Relaxed structures: HfLa on amorphous HfSiO4

The learned potential PET-MAD made the oxide and the electrode by melting and quenching. DFT then relaxed the atoms toward forces of 0.1 eV/Å.

A periodic stack of oxide and electrode (Hf40La20O76Si19), relaxed in r2SCAN:
155
Lattice="10.5 0 0 0 10.5 0 0 0 26.1839" pbc="T T T"
O 7.199 1.982 0.243
O 8.255 7.189 0.395
O 2.985 9.269 0.453
Si 0.371 1.708 0.755
O 6.191 9.138 0.774
Hf 10.423 8.12 0.905
O 6.75 4.859 1.147
O 4.731 6.608 1.307
Si 7.47 8.3 1.328
O 4.165 3.93 1.394
O 0.949 6.487 1.362
O 8.752 9.327 1.402
Hf 6.301 0.701 1.496
O 1.717 1.409 1.57
Si 5.192 5.14 1.706
O 9.569 1.808 1.767
O 9.593 4.638 1.787
O 4.322 0.868 1.908
Hf 8.017 3.425 2.015
Hf 2.601 10.127 2.195
O 0.639 9.464 2.281
Si 0.066 5.714 2.479
O 6.194 2.542 2.555
O 7.209 7.732 2.846
Hf 4.236 2.607 2.91
O 9.661 7.077 2.865
O 7.479 0.384 2.984
Hf 9.413 0.055 3.069
O 3.785 8.756 3.108
O 5.174 4.952 3.391
O 0.786 5.284 3.842
O 8.109 3.997 3.926
Si 8.48 7.592 3.871
O 2.507 0.428 4.181
O 8.93 9.03 4.465
O 10.072 1.175 4.577
Si 3.919 8.171 4.573
O 4.779 1.61 4.712
Si 5.109 5.52 4.904
O 5.174 7.154 4.914
O 8.289 6.475 5.02
O 2.585 7.429 5.096
Hf 1.318 1.931 5.208
Si 3.754 0.539 5.282
Si 7.98 4.87 5.259
Hf 1.817 5.426 5.527
O 4.223 9.476 5.602
O 6.385 4.907 5.727
O 3.824 4.99 5.711
O 1.34 3.591 6.235
O 8.873 4.386 6.502
O 2.869 1.047 6.559
La 8.803 0.11 6.68
O 1.11 6.417 7.09
La 1.817 8.834 7.115
O 9.049 2.09 7.861
La 5.571 7.973 7.984
Si 8.691 3.749 8.122
La 5.324 4.082 8.064
La 0.973 1.895 8.418
La 9.536 6.761 8.446
La 4.857 0.759 8.731
La 2.452 5.48 9.069
Hf 8.085 1.637 9.956
Hf 10.421 9.696 9.999
Hf 7.324 4.751 10.077
Hf 3.045 8.78 10.167
Hf 10.345 4.359 10.586
Hf 5.203 6.806 10.758
Hf 7.359 9.094 10.773
La 2.684 1.784 11.139
Hf 5.519 2.883 11.513
Hf 1.168 7.091 11.77
Hf 8.744 6.533 11.893
Hf 10.295 1.556 11.952
Hf 4.835 10.332 11.984
Hf 3.32 4.972 12.317
Hf 8.336 3.581 12.534
Hf 9.598 9.259 12.864
Hf 7.417 0.75 13.015
Hf 1.977 9.868 13.039
Hf 6.158 5.5 13.136
Hf 3.861 7.681 13.25
Hf 6.923 8.39 13.792
La 0.688 4.445 14.223
La 4.28 2.586 14.555
Hf 8.523 6.013 14.848
La 0.349 1.163 15.171
La 0.815 7.778 15.174
La 7.443 2.885 15.431
La 4.562 9.934 15.47
La 5.703 6.279 16.402
La 8.342 9.387 16.737
La 1.78 9.444 17.936
La 8.916 4.762 18.108
La 5.06 2.18 18.657
O 6.816 5.802 18.731
Si 7.408 7.52 18.828
O 7.929 9.293 19.178
O 4.93 10.381 19.425
O 8.827 6.894 19.769
O 0.273 8.847 19.906
O 8.709 3.22 20.006
O 3.428 5.555 20.024
O 6.145 7.759 20.008
Hf 5.407 5.788 20.273
O 6.841 1.341 20.426
O 6.073 3.781 20.364
O 2.574 9.798 20.402
O 0.834 6.355 20.495
Si 10.151 7.467 20.489
Hf 6.68 9.748 20.572
Si 3.905 0.14 20.655
O 3.636 1.728 20.823
Si 7.322 2.834 20.826
O 1.56 3.897 21.042
Si 2.117 5.446 20.991
O 0.819 1.307 21.386
Hf 10.053 2.94 21.545
Hf 0.96 9.79 21.659
O 4.845 10.117 21.93
O 9.921 8.067 22.072
O 5.527 5.954 22.158
O 7.516 9.045 22.225
O 7.971 2.949 22.329
Hf 2.397 2.474 22.354
O 2.568 5.898 22.478
O 2.041 8.6 22.901
Si 8.584 8.25 23.121
O 3.773 3.533 23.213
O 0.471 3.186 23.408
Si 4.693 0.2 23.493
O 3.161 0.818 23.49
O 0.555 10.466 23.581
Hf 4.664 5.191 23.723
O 8.318 6.772 23.665
O 5.878 1.21 23.828
Hf 1.804 6.867 24.122
O 8.9 1.345 24.247
Hf 7.301 2.476 24.429
O 8.934 9.224 24.391
O 6.286 4.259 24.501
O 4.485 9.482 24.525
Si 9.798 0.096 24.564
Hf 2.28 9.636 24.73
Si 10.466 3.953 24.79
O 0.509 5.448 24.788
O 5.874 6.79 24.902
O 8.813 4.046 24.95
O 3.417 6.124 25.034
Hf 7.555 5.803 25.21
O 0.741 8.261 25.312
Hf 4.396 7.78 25.88
O 0.092 0.323 26.007
O 0.508 2.988 25.984

A periodic stack of oxide and electrode (Hf40La20O76Si19), relaxed in r2SCAN:
155
Lattice="10.5 0 0 0 10.5 0 0 0 26.4227" pbc="T T T"
O 2.076 7.353 0.027
O 1.632 4.141 0.117
O 4.084 5.128 0.117
O 5.388 0.499 0.227
O 9.111 0.722 0.207
O 2.823 10.198 0.223
O 3.722 2.472 0.566
Si 3.096 4.021 0.735
O 7.718 8.54 0.806
Hf 5.901 9.109 0.953
Hf 1.475 9.094 1.06
O 10.039 2.864 1.397
Hf 8.881 7.08 1.373
Si 9.851 1.268 1.545
Hf 5.242 1.801 1.819
O 9.869 5.269 1.77
O 0.731 0.464 1.868
O 6.207 3.468 1.864
O 7.272 6.02 1.982
O 3.105 4.209 2.342
O 6.545 0.235 2.424
O 10.29 8.268 2.429
O 4.95 8.254 2.452
Si 6.784 4.703 2.779
O 8.928 1.2 2.908
O 2.706 9.415 3.038
Hf 9.97 3.934 3.285
O 4.078 1.472 3.395
Si 7.717 0.295 3.565
O 1.321 2.66 3.628
O 8.025 4.06 3.589
Si 2.26 4.043 3.695
Si 4.034 8.652 3.712
Hf 1.9 0.658 3.836
O 1.092 5.144 3.858
O 5.623 5.08 3.87
O 8.368 9.333 3.894
Si 9.938 8.807 3.976
O 0.391 10.023 4.449
O 3.472 7.364 4.553
O 4.867 9.597 4.73
O 7.053 0.97 4.87
O 3.337 3.987 4.879
O 9.95 7.553 4.981
Hf 5.03 1.062 5.248
Si 4.88 4.436 5.158
O 9.813 4.151 5.414
O 2.752 0.864 5.616
O 5.642 3.13 5.704
Hf 0.007 5.935 6.002
Si 3.44 6.8 6.086
O 4.698 5.695 6.211
O 2.014 6.137 6.462
La 8.073 3.418 6.775
La 6.608 7.742 6.809
O 3.955 7.94 7.105
O 4.628 0.816 7.164
Si 2.901 0.85 7.358
La 10.177 8.713 8.605
Hf 8.827 6.013 8.857
La 1.746 5.28 8.978
Hf 3.936 8.035 9.132
Hf 5.859 5.486 9.262
La 5.225 0.742 9.595
La 1.54 1.144 9.87
Hf 6.821 8.125 9.944
La 8.804 0.689 10.022
Hf 9.401 3.655 10.481
Hf 3.655 3.519 10.681
Hf 6.449 3.365 11.226
La 0.527 6.588 11.594
Hf 4.616 6.322 11.8
Hf 7.604 6.173 11.948
La 2.601 9.075 12.192
Hf 8.959 9.061 12.447
Hf 5.926 9.214 12.638
Hf 4.485 1.502 12.887
Hf 7.685 1.231 13.074
La 0.64 1.37 13.228
La 2.605 4.157 13.686
La 9.293 4.079 13.832
Hf 5.917 4.292 13.89
Hf 9.192 7.011 14.649
Hf 5.906 7.055 14.644
Hf 0.119 9.486 15.004
La 2.317 7.015 15.133
Hf 7.56 9.568 15.215
Hf 4.434 9.773 15.204
Hf 5.963 1.883 15.464
Hf 9.012 1.596 15.857
La 2.206 1.246 16.579
La 0.413 4.491 16.939
La 4.385 4.568 16.949
La 7.566 4.699 17.061
La 9.699 8.189 17.789
La 6.136 0.836 18.243
La 3.307 8.312 18.191
O 0.904 1.093 19.214
O 1.097 8.983 19.391
O 0.202 3.786 19.804
O 8.211 4.791 19.854
O 10.306 6.488 19.958
O 5.295 2.533 20.105
Si 1.019 2.433 20.215
O 2.612 2.738 20.245
Si 0.64 10.351 20.308
Si 9.707 5.026 20.39
Hf 6.367 4.238 20.558
O 9.615 9.758 20.63
Si 3.97 2.175 20.978
O 5.092 5.605 21.078
Hf 0.983 7.729 21.141
O 3.041 7.998 21.072
O 3.855 0.604 21.311
O 0.418 1.529 21.462
O 1.46 9.825 21.667
O 9.816 4.967 22.015
O 1.728 5.938 21.956
Hf 3.792 6.484 22.233
O 7.256 0.203 22.318
O 4.136 3.089 22.304
O 7.664 7.815 22.252
O 7.142 3.911 22.36
Hf 8.832 9.422 22.402
Hf 3.395 9.604 22.561
O 1.323 3.459 22.726
Si 0.733 4.929 22.821
O 5.035 8.163 22.759
O 10.399 8.029 22.904
Si 6.519 7.814 23.391
Hf 1.021 1.636 23.483
Si 6.615 0.19 23.796
O 9.744 0.223 23.836
Si 3.906 3.543 23.835
O 3.606 5.149 23.843
O 2.634 7.754 23.837
O 4.993 0.286 23.9
O 2.383 0.178 23.963
O 6.378 6.371 24.129
Hf 6.91 4.414 24.207
O 0.558 5.444 24.34
O 7.023 9.136 24.298
O 2.806 2.54 24.506
O 5.302 3.302 24.628
O 7.5 1.259 24.694
Hf 0.658 7.564 24.819
O 10.232 2.35 24.917
Si 9.099 1.143 25.063
O 8.377 4.153 25.422
Hf 3.741 0.926 25.483
Hf 3.72 6.747 25.455
O 4.967 8.109 25.954
O 0.246 9.1 25.965
O 9.733 6.583 26.059
Hf 10.182 4.476 26.271

A periodic stack of oxide and electrode (Hf40La20O76Si19), relaxed in r2SCAN:
155
Lattice="10.5 0 0 0 10.5 0 0 0 25.4179" pbc="T T T"
O 3.611 5.654 0.256
Hf 7.945 2.146 0.47
O 7.979 0.072 0.622
Hf 0.614 2.897 0.629
Hf 10.157 6.833 0.71
Si 2.109 9.36 0.848
O 1.325 7.968 0.972
Si 5.129 9.121 1.325
O 5.495 7.538 1.405
O 8.601 7.782 1.371
O 3.562 9.288 1.6
O 1.202 10.481 1.701
O 9.614 2.208 1.814
O 2.176 2.862 1.861
Hf 4.452 5.99 1.917
O 0.089 5.276 2.015
O 7.299 2.974 2.283
O 4.646 3.831 2.352
O 6.067 9.778 2.476
Hf 8.011 9.043 2.709
Si 3.443 2.691 2.794
O 4.304 1.36 2.953
Si 6.124 3.689 3.121
O 6.341 5.351 3.182
Si 0.659 10.289 3.243
O 3.184 6.389 3.346
O 9.886 9.289 3.356
Si 10.387 5.325 3.601
Hf 8.918 2.045 3.831
O 7.721 0.492 3.86
O 0.157 1.127 4.028
O 8.816 5.319 3.965
O 7.532 7.641 4.104
O 1.875 9.618 4.057
Hf 5.626 0.607 4.274
O 3.023 3.124 4.299
O 0.481 3.978 4.325
Si 7.402 6.053 4.316
O 0.681 6.612 4.263
O 6.074 2.902 4.502
O 4.496 9.463 4.587
Si 2.283 6.544 4.663
Si 1.851 3.747 5.21
Si 3.022 9.366 5.161
O 2.416 5.239 5.637
O 2.686 7.791 5.613
O 8.544 2.692 5.679
O 6.855 5.508 5.727
O 5.268 0.934 6.199
La 9.967 8.331 6.186
O 2.742 10.326 6.436
O 1.691 2.791 6.471
Hf 6.922 3.612 6.669
Hf 3.555 1.853 7.046
O 4.981 3.35 7.246
La 10.007 1.901 7.525
La 6.824 6.824 7.953
La 3.294 6.366 8.256
Hf 1.905 9.695 8.298
La 5.683 10.133 8.361
Hf 9.807 6.216 8.502
Hf 9.259 9.276 8.978
Hf 5.189 3.271 9.362
Hf 7.962 4.144 9.661
Hf 3.096 1.314 9.907
La 1.165 4.059 10.09
Hf 1.044 7.711 10.403
Hf 7.688 1.348 10.581
Hf 3.635 9.001 10.892
La 0.268 0.38 11.085
La 7.255 8.232 11.191
La 4.524 5.809 11.541
La 9.479 5.849 11.909
Hf 5.005 1.179 12.018
Hf 9.544 2.775 12.71
Hf 6.663 3.587 12.651
Hf 1.944 7.528 13.167
Hf 2.635 0.014 13.4
La 2.666 3.461 13.394
Hf 5.324 9.207 13.508
Hf 7.613 0.896 13.818
La 9.541 8.714 14.041
Hf 7.037 6.33 14.276
Hf 4.16 6.772 14.815
Hf 4.927 1.467 14.855
Hf 8.195 3.579 15.218
La 0.059 1.248 15.515
La 0.643 5.36 15.517
Hf 5.439 4.178 15.655
La 2.11 8.895 16.329
La 6.076 9.145 16.621
La 2.885 2.352 17.528
O 1.44 6.679 17.472
La 7.666 5.834 17.57
La 3.704 5.958 18.119
La 6.763 2.224 18.382
O 5.415 10.487 18.719
Si 0.738 6.912 18.909
O 0.599 8.539 18.924
O 9.892 6.058 19.166
O 8.771 9.556 19.34
O 2.869 0.02 19.444
Si 7.443 8.579 19.585
O 4.2 8.198 19.746
Si 4.35 9.834 19.729
O 7.227 4.505 19.886
O 2.119 2.425 19.992
Si 10.227 9.413 20.004
O 0.419 0.371 20.104
O 1.77 6.515 20.144
Si 1.909 0.893 20.433
O 10.073 3.527 20.377
O 7.903 7.221 20.491
Hf 1.583 4.344 20.635
O 3.718 4.983 20.554
O 5.661 2.292 20.707
O 8.143 1.524 20.811
Hf 8.793 5.377 20.839
Hf 5.514 4.227 21.046
O 6.973 9.334 21.129
O 4.611 10.341 21.255
Si 9.22 2.561 21.412
O 10.233 8.612 21.409
Hf 3.873 7.061 21.454
O 5.699 6.199 21.718
Hf 6.456 0.751 21.754
O 0.177 5.493 21.916
O 2.139 0.785 22.112
O 2.523 8.573 22.079
O 8.447 3.733 22.27
O 10.266 1.782 22.369
Hf 0.89 7.354 22.43
Hf 6.987 7.651 22.415
O 1.917 3.358 22.547
O 8.298 6.153 22.749
O 2.634 6.091 22.77
O 4.95 8.273 22.881
Si 1.244 1.925 22.986
O 4.894 3.854 23.036
Hf 3.697 9.85 23.151
O 4.856 1.167 23.303
O 7.348 0.607 23.601
Hf 9.633 4.941 23.828
Si 4.941 2.588 24.116
Hf 2.918 4.615 24.136
O 7.608 8.559 24.085
O 0.073 7.048 24.154
O 1.139 1.697 24.565
O 2.509 9.751 24.74
Si 7.168 9.949 24.732
O 3.581 2.884 24.913
O 9.261 3.194 24.875
O 1.015 4.534 24.852
O 6.228 2.681 25.087
O 5.589 9.76 25.291

A periodic stack of oxide and electrode (Hf40La20O76Si19), relaxed in r2SCAN:
155
Lattice="10.5 0 0 0 10.5 0 0 0 25.9876" pbc="T T T"
O 8.851 2.37 0.052
O 1.58 4.914 0.299
Si 10.286 1.776 0.409
O 3.271 10.433 0.498
Hf 4.649 1.76 0.63
O 6.306 2.768 0.621
O 9.746 6.842 0.626
O 10.197 0.159 0.658
Si 7.81 3.066 1.105
O 8.16 4.612 1.213
O 6.874 7.561 1.223
Hf 1.043 6.533 1.377
O 3.811 5.714 1.597
Hf 2.013 3.519 1.697
O 1.368 8.939 1.718
O 0.298 2.459 1.808
O 9.165 8.886 1.949
Si 2.927 9.571 1.872
O 5.75 0.443 2.031
O 4.115 8.508 2.016
Si 10.461 9.801 2.078
Hf 8.413 6.339 2.204
O 3.701 2.475 2.332
O 7.957 2.102 2.51
Si 6.641 1.294 3.108
Si 3.719 6.243 3.111
O 10.237 6.202 3.09
Hf 5.78 8.705 3.191
O 2.829 10.446 3.226
O 0.105 0.249 3.338
O 2.227 6.896 3.308
O 7.616 5.093 3.656
O 4.996 6.92 3.832
O 7.612 7.755 3.768
O 1.652 3.165 3.893
O 7.091 0 4.046
O 5.824 2.336 4.011
O 3.513 4.903 4.068
Hf 10.413 2.055 4.217
Hf 1.155 5.217 4.224
Hf 3.93 2.855 4.346
O 4.711 9.421 4.688
O 9.798 4.045 4.767
Si 3.303 10.22 4.799
Si 8.33 4.804 5.026
O 9.915 8.466 5.143
Si 8.449 7.839 5.17
O 3.523 1.217 5.389
O 9.041 0.775 5.48
Si 7.601 0.054 5.647
O 2.195 9.48 5.709
O 0.868 1.489 5.803
O 8.541 6.302 5.788
O 1.822 5.512 6.12
O 7.561 8.943 6.065
Hf 0.29 9.99 6.13
O 4.499 3.624 6.215
O 7.552 3.939 6.159
La 4.086 5.962 6.336
O 6.582 0.899 6.566
Hf 6.131 2.829 7.115
La 2.086 2.31 7.675
La 8.415 5.122 8.322
La 1.126 5.998 8.549
Hf 9.232 1.296 8.821
La 6.037 10.117 8.786
La 9.1 8.649 9.067
La 2.265 9.002 9.102
La 4.861 6.029 10.091
Hf 7.039 2.992 10.212
La 3.499 2.416 10.583
Hf 10.272 3.266 10.677
Hf 0.654 0.432 11.243
Hf 8.075 0.281 11.447
Hf 4.274 9.399 11.525
Hf 8.524 5.443 11.624
Hf 6.865 7.991 11.83
La 1.981 6.375 12.169
Hf 9.71 8.361 12.347
Hf 8.312 2.785 12.944
La 5.439 4.336 13.288
Hf 1.768 2.347 13.433
La 5.311 1.036 13.524
Hf 2.129 9.672 13.723
Hf 9.94 0.483 13.992
Hf 10.233 4.703 14.002
Hf 4.644 7.625 13.955
Hf 7.733 6.415 14.343
Hf 0.252 7.55 14.83
Hf 2.519 4.743 15.212
La 7.38 9.269 15.158
La 3.546 1.659 16.164
Hf 0.441 2.796 16.176
La 7.569 3.091 16.22
Hf 5.244 5.913 16.188
Hf 2.652 7.468 16.613
La 0.589 9.851 16.988
La 9.771 5.854 17.402
La 2.881 4.627 18.76
O 10.326 8.003 18.994
Si 1.519 7.37 19.131
La 3.723 9.509 19.153
O 6.359 0.882 19.475
La 10.077 2.278 19.51
O 8.264 9.493 19.492
O 4.433 2.703 19.599
Si 9.731 9.078 20.049
O 1.145 5.972 20.068
O 0.147 10.427 20.116
Si 5.825 2.233 20.291
Si 7.063 10.184 20.327
O 7.093 3.231 20.387
O 2.025 8.431 20.394
O 5.863 9.068 20.461
O 1.479 3.214 20.616
O 2.789 0.448 21.058
Hf 3.237 2.435 21.423
O 3.572 4.604 21.437
O 9.918 8.563 21.584
Hf 0.459 4.804 21.675
O 4.717 7.137 21.692
O 7.577 0.172 21.753
O 5.285 1.835 21.8
Hf 1.35 9.826 21.806
Si 5.838 8.286 21.928
Hf 7.67 4.063 22.146
O 7.315 7.762 22.182
Si 4.474 5.627 22.277
O 9.074 5.492 22.533
O 5.917 4.992 22.602
O 0.659 0.779 22.988
O 5.33 9.445 22.976
O 0.842 6.609 23.065
Hf 9.079 7.416 23.094
O 0.468 3.515 23.186
O 2.751 2.261 23.336
O 7.604 2.574 23.36
O 2.509 8.727 23.402
Hf 6.748 0.811 23.494
O 3.438 6.05 23.594
Si 1.163 2.163 23.689
Si 2.119 7.159 23.861
O 10.002 8.592 24.414
Hf 4.059 9.6 24.612
O 5.03 0.847 24.751
O 7.66 7.408 24.806
O 7.702 10.274 24.88
O 0.944 2.033 25.314
O 5.144 8.261 25.38
O 5.603 5.742 25.503
O 2.302 7.157 25.486
Hf 3.651 5.309 25.66
Si 6.305 7.158 25.706
Hf 8.765 8.88 25.847
O 3.584 3.361 25.956

A periodic stack of oxide and electrode (Hf40La20O76Si19), relaxed in r2SCAN:
155
Lattice="10.5 0 0 0 10.5 0 0 0 26.4887" pbc="T T T"
O 5.903 2.101 0.101
O 4.153 10.484 0.14
O 4.952 8.016 0.348
O 1.923 5.657 0.392
Hf 3.901 6.127 0.455
O 1.251 8.791 0.558
O 10.144 1.902 0.692
O 7.13 4.322 1.132
Si 6.015 3.161 1.297
O 9.266 9.706 1.269
O 4.484 3.804 1.451
O 9.684 5.218 1.521
O 7.907 6.935 1.896
Si 4.856 8.347 1.957
Si 1.658 8.757 2.111
Hf 10.088 0.88 2.311
O 1.816 3.335 2.3
O 5.056 6.755 2.317
O 3.287 8.626 2.328
Hf 0.915 5.318 2.461
Hf 7.98 8.775 2.515
Si 3.292 3.809 2.582
O 6.018 9.258 2.553
O 6.263 2.358 2.67
O 3.109 5.453 2.677
O 1.214 10.2 2.828
O 0.916 7.502 2.893
Hf 8.243 5.046 3.017
O 8.23 0.654 3.15
Si 7.349 1.893 3.768
O 8.403 3.129 3.984
O 3.989 3.553 4.039
O 0.159 1.715 4.091
O 6.469 5.006 4.148
Hf 4.742 5.78 4.121
O 9.03 8.677 4.15
O 3.614 0.835 4.31
O 0.976 5.505 4.556
O 8.98 5.891 4.687
Hf 1.757 0.628 4.816
Hf 10.407 3.72 4.823
Hf 10.481 7.338 4.988
O 5.5 7.363 5.028
O 6.629 1.306 5.097
O 1.197 9.151 5.322
O 1.872 2.969 5.544
Si 3.361 3.624 5.617
Hf 4.782 0.816 5.93
O 3.687 5.185 5.905
La 8.322 10.079 6.171
O 3.377 8.091 6.428
Si 4.993 8.074 6.372
O 5.712 9.535 6.392
O 2.773 0.097 6.62
O 4.321 2.701 6.552
La 7.603 6.022 6.59
O 9.229 7.825 6.588
Si 1.976 8.98 6.864
O 5.512 7.225 7.649
La 10.238 3.252 8.597
La 3.307 6.417 8.621
La 10.182 8.115 8.826
La 5.667 2.747 8.862
La 2.428 0.653 9.054
La 6.109 9.354 9.137
Hf 8.398 0.712 9.688
Hf 7.859 5.42 9.948
Hf 0.335 5.307 11.023
Hf 3.519 9.183 11.218
Hf 2.46 2.996 11.389
Hf 0.098 0.716 11.661
Hf 8.655 3.21 11.684
Hf 1.013 8.184 11.907
Hf 5.841 4.596 11.978
Hf 8.586 9.092 11.97
La 5.793 1.061 12.067
Hf 3.231 5.958 12.125
Hf 5.851 7.856 12.285
Hf 8.309 6.126 12.742
Hf 2.573 0.712 13.44
Hf 3.286 8.266 14.002
Hf 8.291 0.851 14.141
Hf 3.771 3.478 14.097
La 0.322 2.796 14.319
La 0.607 6.066 14.253
Hf 0.073 9.593 14.342
Hf 7.297 3.74 14.445
Hf 5.292 6.021 14.585
Hf 7.639 8.414 14.741
La 5.244 0.2 15.218
La 2.604 5.003 16.716
La 8.921 6.096 16.698
La 2.429 1.248 17.081
La 2.096 8.556 17.088
La 8.902 10.04 17.21
La 9.336 3.006 17.512
La 5.745 3.921 17.47
La 5.676 7.695 17.831
O 9.558 6.699 19.108
O 0.866 8.823 19.282
Hf 7.782 5.618 19.645
O 5.846 4.991 19.792
O 8.885 3.891 19.855
Si 10.421 7.718 20.009
O 2.181 1.035 20.103
O 7.12 7.518 20.171
Hf 0.417 0.203 20.446
O 4.074 2.826 20.67
O 9.368 8.819 20.692
O 9.985 1.82 21.063
Si 3.324 1.489 21.18
Si 9.631 3.385 21.213
O 2.787 5.516 21.165
O 0.617 6.927 21.216
Hf 4.52 4.661 21.252
Si 7.865 8.428 21.279
O 4.371 0.276 21.402
O 0.48 4.265 21.417
O 7.18 9.844 21.472
Si 1.309 5.598 21.828
O 0.889 10.06 22.233
O 8.607 3.7 22.443
O 6.616 1.96 22.467
Hf 5.864 0.17 22.621
O 2.69 1.798 22.662
O 8.005 7.655 22.701
O 5.518 5.577 22.758
Si 7.619 2.823 23.401
O 3.97 3.856 23.428
O 1.369 5.74 23.432
O 5.839 8.635 23.848
Si 1.269 9.858 23.773
Si 2.852 2.74 23.968
O 2.852 9.831 24.047
Si 5.31 4.681 24.083
Si 7.331 7.959 24.167
O 8.552 1.909 24.341
O 6.636 3.771 24.303
O 0.705 8.406 24.311
O 1.376 3.126 24.434
O 5.379 0.488 24.561
O 0.379 0.285 24.837
O 8.219 9.075 24.957
O 7.262 6.631 25.075
Hf 1.24 6.606 25.169
Hf 4.271 9.058 25.174
O 3.57 2.215 25.32
Hf 10.197 2.473 25.286
O 3.142 7.301 25.347
O 9.477 4.312 25.451
O 4.853 5.17 25.546
Si 4.747 1.251 25.843
Hf 9.97 9.146 25.893
O 9.893 7.078 25.989
Hf 8.456 5.662 26.395

A periodic stack of oxide and electrode (Hf40La20O76Si19), relaxed in r2SCAN:
155
Lattice="10.5 0 0 0 10.5 0 0 0 25.4487" pbc="T T T"
Si 3.12 9.393 0.098
Si 7.093 3.263 0.25
O 7.397 4.842 0.177
O 3.329 7.786 0.158
Si 6.624 6.267 0.26
O 0.619 5.386 0.501
Si 0.138 9.796 0.645
O 7.634 7.356 0.797
O 7.066 10.236 0.825
Si 3.779 6.391 0.87
O 4.341 10.106 0.875
O 1.791 9.843 1.009
O 5.351 6.307 1.276
O 3.421 3.193 1.444
O 9.951 8.572 1.409
O 10.233 0.604 1.53
O 7.743 2.686 1.603
Si 5.687 10.28 1.754
O 0.664 2.722 2.148
Hf 8.114 8.667 2.139
O 2.901 6.122 2.181
Hf 0.762 4.695 2.396
O 5.606 1.05 2.688
Hf 9.234 2.111 2.744
O 6 8.969 2.678
Hf 1.481 0.676 2.854
Si 3.501 3.202 3.047
O 8.458 10.479 3.312
O 3.118 1.668 3.516
O 9.576 3.987 3.602
O 2.386 4.208 3.64
O 4.904 3.457 3.791
O 0.738 6.199 3.813
O 7.915 7.522 3.795
O 1.604 9.679 3.98
O 3.696 8.18 4.099
Hf 3.211 6.197 4.25
O 5.316 6.218 4.332
O 0.213 1.34 4.351
Hf 5.023 1.353 4.608
O 8.093 2.063 4.649
Hf 5.655 8.16 4.584
Si 7.997 0.406 4.806
O 6.504 10.382 5.127
Si 8.15 6.918 5.284
O 7.792 5.322 5.43
Si 0.5 6.312 5.396
O 3.938 0.144 5.672
Hf 9.121 3.667 5.683
Hf 5.612 4.566 5.667
Hf 2.671 9.185 5.669
O 1.89 7.063 5.824
O 9.685 7.216 5.796
Si 0.041 0.81 5.908
O 3.679 5.04 5.898
O 9.095 10.484 5.943
O 5.397 2.591 6.094
O 0.247 4.895 6.142
O 7.106 7.784 6.142
O 1.171 10.411 6.609
O 10.221 2.212 6.726
La 3.468 6.499 7.864
La 5.888 8.699 8.086
La 5.435 2.067 8.368
La 1.223 3.912 8.441
La 9.768 7.465 8.607
La 8.89 1.421 8.916
La 7.064 4.818 8.901
La 2.041 9.9 9.129
Hf 9.601 4.631 10.834
Hf 7.599 6.981 11.012
Hf 1.428 6.816 11.101
Hf 6.896 9.961 11.143
La 4.276 1.37 11.357
La 0.507 1.677 11.444
La 4.484 4.641 11.596
Hf 7.472 2.61 11.687
La 4.411 7.815 11.719
Hf 9.837 9.035 11.659
Hf 1.565 4.399 12.68
Hf 2.059 9.72 12.991
Hf 9.861 6.333 13.236
Hf 7.136 5.164 13.468
Hf 8.332 0.528 13.587
Hf 7.727 8.337 13.572
Hf 5.237 10.282 13.862
Hf 9.444 3.418 14.019
Hf 2.921 1.88 14.162
Hf 6.233 2.5 14.411
Hf 2.122 6.896 14.356
Hf 10.386 9.016 14.831
Hf 4.221 4.601 14.975
La 5.464 7.442 15.492
Hf 2.949 9.509 15.746
Hf 1.542 4.044 15.917
La 0.336 1.187 16.24
La 7.28 10.311 16.641
La 9.928 6.579 16.669
La 7.422 4.119 16.778
La 4.047 2.057 17.17
La 3.128 5.976 17.863
O 9.29 4.566 18.617
O 10.382 1.479 18.687
Hf 0.507 3.458 18.818
La 2.157 9.426 19.164
O 3.199 1.083 19.307
O 9.109 7.167 19.279
O 7.041 5.281 19.634
Si 8.612 5.6 19.656
O 8.214 0.364 19.874
O 4.236 3.528 19.916
Si 9.738 0.979 20.109
Si 3.24 2.31 20.335
O 6.543 2.323 20.432
O 1.112 7.364 20.448
O 1.765 3.046 20.545
Si 10.045 7.219 20.673
O 0.213 10.362 20.763
Si 7.028 0.868 20.906
O 9.582 2.406 20.918
Hf 5.93 4.193 20.863
O 9.518 5.667 21.049
O 5.779 10.372 21.097
O 2.574 9.363 21.565
O 9.505 8.261 21.82
O 3.52 1.734 21.859
O 4.863 5.679 21.942
Hf 2.763 7.01 21.899
O 7.117 7.182 22.04
O 7.305 4.108 22.312
O 7.832 1.035 22.37
Hf 4.256 10.256 22.4
O 2.011 5.226 22.619
O 4.533 8.06 22.596
Hf 8.773 2.954 22.698
Si 5.666 6.878 22.713
Hf 0.899 9.802 22.731
Hf 1.778 3 22.751
Si 8.392 7.704 22.939
O 0.859 1.292 22.95
O 1.303 7.632 23.251
O 10.446 3.886 23.399
O 7.868 8.973 23.75
O 9.165 6.576 23.779
O 5.479 0.253 23.875
Hf 0.491 5.835 24.034
O 2.831 9.931 24.052
Hf 7.309 0.252 24.268
O 3.008 2.893 24.295
O 5.998 6.599 24.257
O 7.878 2.346 24.548
O 10.379 9.848 24.527
O 3.638 5.187 25.221
O 5.495 3.119 25.378
Si 3.922 3.586 25.403
